Relaxed structures: amorphous Si79Al11Zn10 oxide

A learned potential made each cell by melting and quenching, and DFT then relaxed it at 0 K.

A cell of the glass, with its volume free (Al4O65Si28Zn3), relaxed in r2SCAN+rVV10:
100
Lattice="11.235 0 0 0 11.235 0 0 0 11.235" pbc="T T T"
O 8.365 2.176 0.098
O 2.243 7.551 0.119
Si 0.691 8.036 0.183
O 2.562 0.577 0.642
O 5.19 9.812 0.67
Si 2.827 2.149 0.832
Si 7.383 5.001 1.132
O 3.3 5.293 1.066
O 10.386 2.455 1.485
O 5.819 4.834 1.467
O 7.837 6.485 1.526
O 0.095 7.825 1.644
O 4.216 2.258 1.666
Si 8.771 2.475 1.661
O 1.678 2.8 1.814
O 8.225 3.939 2.035
O 7.324 8.971 2.025
Si 5.916 9.76 2.112
Si 4.424 5.19 2.217
O 6.174 0.037 2.561
Si 0.334 2.454 2.624
Si 7.837 7.585 2.721
O 8.354 1.415 2.819
O 4.432 6.643 2.885
O 0.341 0.982 3.208
Si 10.878 8.138 3.198
Si 4.466 2.543 3.267
O 9.305 7.704 3.321
O 5.001 9.109 3.282
O 4.08 4.121 3.378
O 10.899 9.757 3.35
Si 6.913 1.077 3.507
O 6.091 2.456 3.511
O 11.058 3.57 3.711
O 6.746 7.258 3.91
Si 5.143 7.618 3.932
Si 0.568 10.867 4.077
O 2.126 10.536 4.196
O 3.795 1.537 4.297
O 0.546 7.435 4.289
O 6.928 0.541 5.094
Al 3.276 0.136 5.194
Si 0.175 3.65 5.295
O 4.426 7.511 5.364
O 1.034 2.314 5.556
O 1.202 4.838 5.613
O 11.211 11.164 5.6
Zn 0.636 7.521 6.123
O 4.493 10.48 6.085
O 3.688 3.969 6.25
Al 7.087 1.843 6.371
O 10.246 3.746 6.433
Al 6.157 10.551 6.424
Si 0.771 1.031 6.499
O 6.224 3.308 6.465
O 2.295 0.512 6.718
Si 3.479 7.592 6.683
O 2.321 8.709 6.736
O 8.703 1.758 6.786
Si 2.329 4.678 6.768
O 2.627 6.245 6.97
O 7.009 9.201 7.069
Si 4.899 3.7 7.281
Si 9.815 2.602 7.525
O 6.33 0.709 7.584
O 10.815 7.094 7.573
O 11.094 1.577 7.751
Zn 2.769 10.218 7.839
O 4.444 7.688 7.972
O 1.881 3.822 8.079
O 4.489 2.42 8.248
O 5.043 5.022 8.223
Si 7.268 8.49 8.503
O 11.011 9.525 8.582
O 6.723 6.967 8.726
Si 5.185 6.514 8.828
Si 10.378 8.012 8.775
Si 5.686 1.534 8.87
O 8.805 8.346 8.92
O 9.253 3.153 8.982
O 6.757 2.631 9.337
O 1.591 11.216 9.281
O 6.464 9.407 9.607
Si 1.808 3.866 9.728
Si 0.148 10.577 9.715
O 3.742 9.839 9.777
O 2.248 5.411 9.939
O 5.373 0.527 10.074
Si 8.041 3.201 10.086
O 0.348 3.592 10.268
O 4.564 6.592 10.338
O 10.946 7.511 10.251
Si 5.258 10.148 10.326
O 10.307 0.289 10.353
Zn 10.776 2.028 10.633
O 2.839 2.9 10.609
Al 2.459 10.612 10.707
O 7.723 4.631 10.796
Si 3.115 6.225 10.998
O 0.913 9.664 11.025

A cell of the glass, with its volume free (Al4O66Si28Zn4), relaxed in r2SCAN+rVV10:
102
Lattice="11.1854 0 0 0 11.1854 0 0 0 11.1854" pbc="T T T"
Si 0.642 2.802 0.025
Al 7.592 10.176 0.064
O 2.176 5.5 0.182
O 8.272 0.554 0.265
O 10.723 1.649 0.3
O 10.99 4.147 0.437
O 1.971 2.561 0.881
O 9.78 8.306 1.012
Si 2.878 1.252 1.162
O 1.846 0.071 1.531
Si 1.877 5.987 1.652
O 7.322 9.639 1.669
O 0.761 7.13 1.78
O 5.144 8.267 1.926
O 9.377 5.577 1.99
Al 10.618 4.411 2.145
Si 10.782 8.152 2.232
O 3.869 1.582 2.373
O 3.264 6.425 2.35
O 2.786 9.02 2.373
O 1.225 4.778 2.618
Si 6.642 8.613 2.624
O 7.392 7.192 2.705
O 0.244 9.54 2.716
Si 1.716 10.174 2.709
Si 3.795 7.862 2.793
O 10.156 3.217 3.243
Si 8.748 6.464 3.154
O 9.956 7.554 3.536
Si 4.179 2.359 3.765
O 3.525 3.847 3.766
O 5.782 2.335 3.889
Si 2.02 4.38 4.141
O 6.352 9.153 4.131
O 2.074 10.786 4.134
O 4.122 7.861 4.358
O 7.921 0.822 4.456
O 1.233 3.021 4.541
O 8.462 5.626 4.478
Si 10.806 2.807 4.652
O 10.504 1.235 4.863
O 3.584 1.531 5.016
Si 6.877 1.922 5.01
O 1.869 5.682 4.994
O 9.542 9.875 5.097
Si 9.243 0.238 5.239
Si 5.121 8.884 5.151
Si 3.068 0.05 5.319
O 7.588 3.322 5.397
O 4.349 10.248 5.454
Si 7.623 4.901 5.645
Zn 10.477 8.338 5.631
O 6.169 5.591 5.726
O 10.387 3.907 5.804
O 6.174 1.321 6.348
O 1.163 8.675 6.338
O 10.749 6.542 6.541
O 5.533 8.081 6.491
Zn 1.671 6.705 6.624
O 2.231 11.178 6.683
O 8.983 0.689 6.805
Si 5.383 6.494 6.817
Si 10.077 5.116 6.853
O 3.849 5.988 6.893
O 8.464 5.208 7.002
Si 1.324 9.984 7.29
O 4.579 3.147 7.351
O 0.089 1.982 7.491
O 1.862 4.059 7.473
Si 5.637 2.011 7.696
Al 3.523 4.435 7.688
O 11.049 10.563 7.666
Si 10.236 0.761 7.802
Si 0.649 3.319 8.18
O 10.6 4.448 8.323
O 6.094 6.219 8.264
O 6.889 2.719 8.506
O 5.047 0.862 8.713
O 2.037 9.588 8.693
O 1.931 6.915 8.841
O 9.63 0.977 9.258
O 3.994 4.978 9.35
Si 5.497 5.662 9.647
Si 1.577 8.345 9.611
O 1.067 2.92 9.681
Si 6.972 3.076 10.078
O 9.296 6.641 10.097
O 0.038 8.495 10.055
Zn 9.788 4.905 10.233
Al 3.073 6.387 10.178
O 8.53 9.184 10.18
Si 5.159 0.704 10.322
O 6.489 4.604 10.361
O 8.564 3.015 10.546
O 4.882 6.868 10.548
Si 9.682 8.116 10.56
Si 9.302 1.483 10.732
O 5.801 10.4 10.708
O 2.745 8.192 10.778
O 6.036 1.989 10.852
O 3.712 0.776 11.043
Zn 4.641 8.779 11.099

A cell of the glass, with its volume free (Al4O66Si28Zn4), relaxed in r2SCAN+rVV10:
102
Lattice="11.3484 0 0 0 11.3484 0 0 0 11.3484" pbc="T T T"
O 3.829 7.455 0.171
O 3.299 3.687 0.551
O 3.959 10.331 0.563
Si 9.115 5.069 0.74
O 7.668 4.414 0.944
O 10.648 8.046 0.888
Si 6.113 4.723 1.013
O 1.94 0.616 1.148
O 10.885 1.843 1.199
Al 0.567 9.091 1.36
Si 3.389 0.017 1.619
O 5.623 6.132 1.641
Si 4.168 6.874 1.61
O 4.235 1.37 1.824
Si 0.513 0.746 1.886
Si 4.04 2.97 1.859
O 5.544 3.523 1.92
O 11.218 10.636 1.863
O 2.973 5.852 2.091
O 9.752 5.392 2.16
O 1.617 8.479 2.576
O 4.261 8.094 2.685
O 3.21 10.542 3.07
O 3.259 3.465 3.189
Si 2.979 8.905 3.242
O 0.76 1.548 3.305
O 0.931 4.362 3.299
Si 2.515 4.922 3.339
Al 9.315 4.941 3.738
O 9.955 3.093 3.776
Si 0.333 2.998 3.881
O 7.861 1.142 4.017
O 7.623 4.648 4.072
O 5.401 0.145 4.57
Si 9.052 1.973 4.697
O 2.837 5.702 4.68
O 7.473 9.85 4.672
Si 6.947 0.041 4.863
O 9.499 8.23 4.919
O 3.113 8.686 4.886
O 10.076 5.681 5.097
Zn 4.192 10.262 5.138
O 0.761 7.453 5.248
O 10.14 0.916 5.256
O 0.53 2.838 5.497
O 5.74 3.245 5.452
Si 7.157 4.024 5.456
Si 10.589 7.154 5.542
Al 2.412 7.114 5.601
Si 8.175 8.767 5.66
O 8.438 2.978 5.851
O 1.409 0.384 6.026
Si 0.115 1.37 6.079
O 7.127 7.57 6.078
O 7.258 0.407 6.442
O 3.473 1.954 6.492
Si 4.725 2.991 6.708
O 7.287 5.02 6.746
Si 2.641 0.695 7.053
O 4.139 4.409 7.145
O 10.399 7.45 7.135
O 8.474 9.557 7.089
O 3.624 10.715 7.071
O 2.975 6.815 7.223
Si 6.957 6.535 7.335
O 10.976 1.5 7.61
Zn 9.214 3.959 7.596
Si 7.422 10.663 7.619
O 5.654 2.277 7.838
O 5.995 9.913 7.907
Si 3.973 5.81 7.967
O 5.484 6.492 7.987
Si 9.774 6.709 8.409
O 8.13 6.842 8.409
O 1.955 0.825 8.526
O 10.243 5.199 8.461
Si 4.507 10.278 8.457
O 8.405 2.762 8.695
O 7.972 0.086 8.959
Si 0.386 0.967 8.953
O 4.613 0.306 9.274
Si 5.169 1.804 9.314
O 3.714 9.19 9.27
O 11.091 10.891 9.441
O 3.44 5.332 9.459
Si 7.93 1.635 9.621
O 10.375 7.691 9.637
O 3.969 2.775 9.694
Zn 0.409 9.075 9.706
O 0.144 2.121 10.044
O 6.468 1.817 10.284
Zn 9.354 10.713 10.418
Si 3.98 4.189 10.489
O 9.064 1.375 10.819
O 5.5 4.626 10.852
O 8.594 9.137 10.929
Al 3.319 9.008 10.972
Si 9.532 7.863 11.134
Si 10.354 2.406 11.157
O 8.849 6.407 11.22
O 1.549 9.155 11.173
O 9.965 3.946 11.257

A cell of the glass, with its volume free (Al4O65Si28Zn3), relaxed in r2SCAN+rVV10:
100
Lattice="11.5514 0 0 0 11.5514 0 0 0 11.5514" pbc="T T T"
O 7.809 2.37 0.087
O 11.548 6.957 0.177
O 8.154 8.828 0.246
O 8.824 11.413 0.164
O 6.226 0.168 0.39
O 1.178 1.812 0.525
O 3.707 0.725 0.55
Si 7.681 0.86 0.581
O 10.616 9.613 0.635
Si 0.437 5.513 0.717
O 1.755 9.103 0.746
O 4.565 5.227 0.882
Al 3.349 6.449 0.868
Al 0.188 8.419 1.139
O 4.614 9.88 1.248
Si 4.937 11.461 1.324
Si 2.542 1.653 1.362
O 1.891 5.691 1.395
Al 7.41 3.131 1.586
O 3.174 3.094 1.668
Si 7.898 8.158 1.694
O 10.849 5.047 1.792
O 6.303 7.821 1.783
O 5.748 3.095 1.931
Si 4.476 4.039 1.92
O 8.873 6.916 1.999
O 8.301 4.406 2.137
Si 4.973 8.63 2.223
O 7.706 1.299 2.26
O 3.803 7.5 2.286
Si 9.441 5.453 2.455
O 2.335 0.846 2.747
O 5.298 0.408 2.829
O 8.109 9.286 2.838
O 0.169 8.123 2.864
Si 6.714 0.846 3.518
O 4.374 4.727 3.486
O 5.046 9.29 3.69
O 9.661 5.36 4.058
Zn 3.712 6.73 4.056
Si 2.319 1.335 4.298
Si 0.429 8.051 4.405
Si 7.998 9.727 4.381
O 7.377 11.222 4.364
O 0.877 2.044 4.548
O 6.62 2.109 4.494
O 3.448 2.488 4.497
O 1.801 7.103 4.728
Si 4.043 3.903 4.891
O 9.473 9.728 4.962
O 0.527 9.482 5.187
O 2.639 0.172 5.336
O 10.835 7.301 5.298
O 6.988 8.812 5.28
Si 5.372 9.057 5.272
Si 10.487 5.731 5.365
O 0.403 5.001 5.529
O 3.028 4.975 5.543
O 10.876 0.261 5.612
O 4.485 7.711 5.637
Si 11.472 1.737 5.813
Si 10.754 10.225 5.783
O 10.243 2.772 5.898
O 5.254 3.692 5.935
Si 1.711 5.855 5.906
Si 6.512 2.656 6.021
O 4.918 10.288 6.189
O 7.797 3.49 6.467
O 9.652 5.269 6.66
Al 3.504 11.148 6.7
Si 9.335 3.699 6.879
Zn 3.097 7.941 6.974
O 6.329 1.433 7.054
O 0.869 1.817 7.129
O 1.9 6.563 7.306
O 10.494 9.896 7.348
O 2.639 9.741 7.491
O 8.042 10.992 7.748
O 3.184 0.78 8.088
Si 6.998 0.588 8.305
Si 1.609 1.219 8.413
O 9.677 3.308 8.4
Si 9.534 10.713 8.37
O 10.182 0.652 8.555
Si 1.897 9.97 8.926
O 1.02 11.31 8.896
O 5.829 11.497 9.145
O 7.939 1.583 9.227
Si 9.534 1.956 9.282
O 1.463 2.302 9.596
O 1.342 8.633 9.625
O 9.465 9.878 9.741
Zn 4.217 0.143 9.934
O 3.094 10.116 10.124
O 10.504 2.211 10.576
Si 0.488 2.692 10.87
Si 2.421 8.723 10.921
O 3.413 7.483 11.02
O 0.53 4.269 11.179
Si 9.314 9.89 11.354

A cell of the glass, with its volume free (Al4O66Si28Zn4), relaxed in r2SCAN+rVV10:
102
Lattice="11.4458 0 0 0 11.4458 0 0 0 11.4458" pbc="T T T"
Si 10.662 1.103 0.077
O 3.564 6.406 0.111
Si 7.908 6.941 0.134
O 6.556 6.092 0.252
O 6.946 0.965 0.445
O 9.677 2.32 0.496
O 5.458 9.664 0.866
Si 2.22 7.066 0.957
O 10.886 0.029 1.235
Zn 5.236 5.46 1.264
O 8.774 7.008 1.514
O 2.75 8.382 1.663
O 8.62 4.366 1.795
Si 9.143 2.843 1.919
Si 6.648 1.234 2.027
O 1.438 6.111 2.043
O 5.441 2.306 2.127
O 4.265 4.653 2.519
Si 8.906 5.771 2.534
O 7.983 1.96 2.56
Al 5.699 9.839 2.554
Zn 0.315 11.129 2.772
O 6.434 11.362 2.893
O 10.361 2.716 2.98
O 6.55 8.374 2.986
Si 4.493 3.175 3.114
O 10.407 5.68 3.099
O 3.119 2.354 3.321
Al 2.906 8.874 3.283
Si 0.513 6.022 3.382
O 4.244 9.917 3.579
O 7.729 6.027 3.661
O 1.361 9.761 3.736
Si 7.056 7.427 4.129
O 0.506 1.098 4.181
O 0.418 7.415 4.194
O 3.116 7.407 4.224
Si 10.569 2.015 4.408
O 1.092 4.926 4.423
Al 2.211 1.611 4.556
O 5.315 3.351 4.56
O 10.312 9.522 4.592
Si 0.374 8.906 4.743
O 9.315 1.185 4.96
O 5.695 7.169 5.141
O 8.081 8.106 5.166
Si 3.98 6.723 5.337
Zn 4.423 10.716 5.374
O 10.85 3.175 5.486
O 3.079 0.532 5.6
O 3.796 5.148 5.607
Si 0.782 3.99 5.698
Si 9.109 9.212 5.694
O 1.951 2.875 5.817
Si 4.99 4.056 5.966
O 8.328 10.548 6.044
Si 8.432 0.698 6.246
O 0.853 9.016 6.289
O 6.961 1.301 6.416
O 5.633 9.686 6.377
O 6.055 4.997 6.746
O 4.011 7.553 6.745
Si 5.537 8.156 6.666
O 9.849 8.61 6.997
Zn 3.044 1.839 7.101
O 4.737 2.885 7.075
O 0.604 4.757 7.09
O 9.287 1.033 7.596
Si 11.281 9.093 7.581
Al 5.864 1.597 7.715
O 6.49 7.379 7.715
O 4.421 0.537 8.11
Si 6.217 5.807 8.147
O 9.93 6.168 8.056
O 11.088 10.607 8.051
Si 11.16 5.114 8.371
O 0.313 1.566 8.466
Si 10.46 0.549 8.561
O 7.497 5.086 8.791
O 0.387 8.233 8.803
O 2.762 2.222 9.215
O 10.101 4.122 9.195
Si 9.01 5.395 9.202
O 4.962 5.802 9.195
O 6.614 1.641 9.276
O 2.818 7.343 9.252
O 0.786 5.694 9.419
Si 3.637 0.748 9.508
Si 1.368 1.438 9.686
Si 1.267 7.213 9.671
O 2.203 11.434 9.758
O 6.463 10.542 10.042
O 10.07 0.456 10.132
Si 4.158 6.947 10.058
O 5.068 8.261 10.155
Si 6.244 0.65 10.487
O 8.966 6.247 10.552
O 4.607 0.8 10.762
Si 6.132 9.223 10.944
O 0.669 1.781 11.081
O 7.549 8.435 11.085
O 1.143 7.466 11.259

A cell of the glass, with its volume free (Al4O65Si28Zn3), relaxed in r2SCAN+rVV10:
100
Lattice="11.1914 0 0 0 11.1914 0 0 0 11.1914" pbc="T T T"
Si 2.478 3.445 0.014
O 0.587 7.039 0.115
O 3.948 2.925 0.204
Si 1.174 0.613 0.309
Si 2.112 7.642 0.317
O 1.266 2.291 0.38
O 3.443 6.749 0.455
O 2.592 11.144 0.613
O 9.167 6.871 0.73
O 5.141 0.581 0.928
Si 7.642 6.36 0.924
O 9.27 2.457 1.073
Al 10.869 3.12 1.088
O 2.139 4.569 1.104
O 7.843 4.723 1.102
Si 7.821 3.102 1.21
O 11.17 0.457 1.383
O 8.723 10.649 1.399
Zn 4.848 7.069 1.618
Si 3.806 0.146 1.686
O 1.978 8.551 1.668
O 6.647 6.934 2.015
Si 9.976 11.007 2.338
O 4.011 9.984 2.531
O 7.275 2.516 2.614
O 0.338 3.586 2.616
O 3.123 1.259 2.664
Si 1.689 4.452 2.663
Si 2.923 8.838 2.955
O 10.652 9.75 3.075
O 3.884 7.575 3.326
O 9.344 0.831 3.434
O 1.622 5.878 3.375
O 2.914 3.724 3.524
Si 8.344 2.051 3.768
Si 3.259 2.194 3.942
O 1.928 9.416 4.102
O 9.276 3.3 4.161
O 4.806 2.07 4.414
Zn 3.812 6.012 4.396
Si 0.312 9.277 4.379
O 0.021 7.774 4.81
Al 0.848 6.282 4.904
O 7.354 1.669 5.015
O 2.338 1.713 5.164
O 5.247 5.019 5.175
O 11.041 4.965 5.375
Si 5.857 1.769 5.538
Si 10.165 3.651 5.475
O 11.04 10.313 5.554
O 2.445 6.415 5.803
O 11.102 2.391 5.912
Si 1.426 2.159 6.418
O 8.944 3.743 6.586
O 5.618 0.62 6.684
Si 5.405 4.7 6.708
O 5.62 2.949 6.827
O 2.051 3.538 7.047
O 9.022 6.295 7.137
Si 10.525 10.091 7.064
O 9.601 8.802 7.206
Si 2.981 6.481 7.339
Si 8.373 4.899 7.507
O 9.702 0.209 7.577
O 1.541 1.065 7.584
O 6.746 5.013 7.593
O 4.222 5.4 7.564
O 3.388 7.957 7.782
Si 5.968 1.568 7.972
O 0.637 9.835 7.989
Si 8.989 7.619 8.091
O 7.541 1.587 8.261
O 11.093 4.125 8.35
Si 1.496 4.346 8.346
O 1.774 5.926 8.254
O 7.475 7.954 8.447
Si 1.594 10.987 8.58
O 3.112 10.435 8.697
Si 8.933 0.91 8.804
O 8.647 4.447 9.101
Si 3.501 8.895 9.127
O 5.094 1.629 9.261
O 9.807 2.121 9.418
O 9.901 7.175 9.375
Si 10.087 3.702 9.527
O 2.203 3.799 9.674
O 4.966 8.712 9.713
Al 6.542 8.061 9.881
O 0.876 0.26 9.969
O 8.582 11.063 9.97
Zn 6.965 4.543 10.154
O 2.313 8.546 10.169
O 6.787 6.383 10.64
O 10.64 4.199 10.923
Si 10.286 7.528 10.919
Al 5.243 1.873 10.99
O 10.104 9.148 11.016
O 6.774 2.814 11.129
O 7.411 8.977 11.055
Si 8.67 9.936 11.143
